Relaxed point defects in ScFe10Si2 (C2/m)

Each is one defect in a periodic cell, named by the atoms that it adds and removes. Nearby atoms may have rearranged, and its site needn't be the most stable one. Unless it was free, the lattice is the bulk crystal's, which may come from another functional.

One Sc vacancy (Fe40Sc3Si8, net moment 97.8 μB), relaxed in r2SCAN:
51
Lattice="4.687 0 -8.2312 9.5205 0 -0.0005 -2.3435 -8.2792 4.1156" pbc="T T T"
Fe 4.982 0 -7.946
Fe 7.267 0 -6.751
Fe 8.285 -2.332 -6.173
Si 10.655 -2.088 -6.208
Fe 3.514 -1.69 -6.172
Si 5.901 -2.066 -6.148
Fe 4.514 -4.115 -5.589
Fe 9.353 0 -5.614
Fe 9.814 -4.162 -5.261
Fe 5.078 0 -5.286
Fe 7.034 -7.11 -4.118
Fe 9.467 -6.501 -4.113
Fe 4.698 -6.218 -4.106
Fe 11.809 -5.404 -4.079
Sc 7.079 -4.146 -4.112
Fe 11.857 -2.999 -4.131
Fe 4.719 -2.059 -4.104
Fe 9.507 -2.042 -4.124
Fe 7.129 -1.167 -4.118
Sc 2.362 0 -4.067
Fe 4.381 -4.148 -2.939
Fe 9.314 0 -2.813
Fe 9.679 -4.217 -2.69
Fe 4.883 0 -2.602
Fe 1.171 -6.59 -2.056
Si 8.311 -6.192 -2.092
Fe 5.941 -5.948 -2.058
Si 8.306 -2.118 -2.096
Si 3.557 -6.214 -2.032
Fe 5.928 -2.329 -2.022
Si 3.537 -2.078 -2.05
Fe 10.682 -1.917 -2.044
Fe 7.047 0 -1.715
Fe 2.171 -4.165 -1.473
Fe 2.552 0 -1.218
Fe 7.471 -4.118 -1.146
Fe 4.786 -7.113 -0.002
Fe 2.376 -6.221 0.011
Fe 7.163 -6.238 -0.008
Fe 9.514 -5.281 -0.015
Sc 4.735 -4.134 0.004
Fe 9.465 -2.876 0.036
Fe 2.355 -2.062 0.01
Fe 7.124 -1.779 0.002
Fe 4.691 -1.17 -0.003
Fe 2.037 -4.132 1.177
Fe 7.336 -4.063 1.425
Si 5.962 -6.162 2.02
Fe 8.338 -6.363 2.072
Si 1.193 -6.202 2.066
Fe 3.585 -5.951 2.093

One Fe vacancy (Fe39Sc4Si8, net moment 93.4 μB), relaxed in r2SCAN:
51
Lattice="4.687 0 -8.2312 9.5205 0 -0.0005 -2.3435 -8.2792 4.1156" pbc="T T T"
Fe 11.525 0 -7.03
Fe 8.282 -2.278 -6.18
Si 5.895 -2.07 -6.174
Si 10.656 -2.07 -6.174
Fe 13.029 -1.861 -6.168
Fe 4.554 -4.173 -5.581
Fe 9.787 -4.139 -5.318
Fe 7.087 -7.075 -4.121
Fe 9.484 -6.209 -4.116
Fe 2.36 -5.344 -4.11
Sc 7.17 -4.073 -4.116
Fe 11.846 -3 -4.115
Fe 4.709 -2.069 -4.118
Fe 9.487 -2.058 -4.111
Fe 7.098 -1.132 -4.11
Sc 2.343 -0.022 -4.104
Fe 4.383 -4.203 -3.041
Fe 4.893 -8.246 -2.651
Fe 9.68 -4.131 -2.634
Fe 1.174 -6.439 -2.064
Si 3.555 -6.22 -2.098
Si 8.307 -6.202 -2.067
Fe 5.905 -5.951 -2.138
Fe 5.922 -2.34 -2.073
Si 3.552 -2.07 -2.058
Si 8.312 -2.07 -2.058
Fe 1.182 -1.8 -2.043
Fe 6.94 -8.272 -1.475
Fe 2.209 -4.143 -1.476
Fe 6.944 -0.008 -1.483
Fe 2.668 -8.273 -1.211
Fe 7.426 -4.156 -1.194
Fe 4.755 -7.08 -0.016
Fe 2.38 -6.209 0
Fe 7.14 -6.209 0
Fe 0.005 -5.338 0.016
Sc 4.761 -4.118 -0.012
Fe 0.006 -3.008 -0.006
Fe 2.394 -2.071 0.002
Fe 7.137 -2.081 -0.006
Fe 4.778 -1.139 -0.001
Sc 9.454 -0.066 -0.001
Fe 6.854 -8.263 1.193
Fe 2.093 -4.146 1.211
Fe 2.552 -8.276 1.475
Fe 7.34 -4.147 1.474
Fe -1.145 -6.468 2.138
Si 1.205 -6.199 2.098
Si 5.974 -6.217 2.066
Fe 3.586 -5.98 2.063
Fe 0.377 -8.216 3.04

One Si vacancy (Fe40Sc4Si7, net moment 96.7 μB), relaxed in r2SCAN:
51
Lattice="4.687 0 -8.2312 9.5205 0 -0.0005 -2.3435 -8.2792 4.1156" pbc="T T T"
Fe 11.5 -0.008 -7.04
Fe 7.251 -0.048 -6.724
Fe 8.286 -2.297 -6.177
Si 5.893 -2.109 -6.164
Si 10.659 -2.073 -6.163
Fe 3.509 -1.852 -6.163
Fe 4.551 -4.179 -5.559
Fe 9.785 -4.144 -5.324
Fe 5.034 -0.004 -5.326
Fe 7.075 -7.085 -4.119
Fe 9.467 -6.217 -4.119
Fe 11.817 -5.309 -4.141
Sc 7.168 -4.079 -4.125
Fe 2.336 -2.96 -4.096
Fe 4.718 -2.054 -4.11
Fe 9.492 -2.062 -4.109
Fe 7.104 -1.158 -4.115
Sc 2.348 -0.009 -4.076
Fe 4.399 -4.163 -3.033
Fe 9.679 -4.14 -2.649
Fe 3.593 -6.265 -2.263
Fe 10.696 -6.471 -2.067
Si 8.32 -6.206 -2.055
Fe 5.933 -5.94 -2.136
Fe 5.93 -2.332 -2.058
Si 8.317 -2.069 -2.056
Si 3.554 -2.052 -2.05
Fe 1.181 -1.802 -2.03
Fe 6.961 -8.266 -1.457
Fe 2.238 -4.176 -1.514
Fe 6.949 -0.011 -1.474
Fe 7.458 -4.148 -1.183
Fe 4.756 -7.091 -0.062
Fe 2.39 -6.214 -0.03
Fe 7.147 -6.202 0.008
Fe 0.008 -5.327 0.017
Sc 4.751 -4.156 -0.042
Fe 0.012 -2.999 -0.006
Fe 2.397 -2.099 0.002
Fe 7.139 -2.087 0.003
Fe 4.771 -1.155 0.01
Sc 9.452 -0.06 0.009
Fe 6.854 -8.264 1.2
Fe 2.089 -4.161 1.204
Fe 2.561 -8.275 1.479
Fe 7.341 -4.152 1.48
Si 5.956 -6.221 2.049
Si 1.205 -6.214 2.069
Fe 3.581 -5.985 2.056
Fe -1.154 -6.459 2.175
Fe 0.365 -8.205 3.086
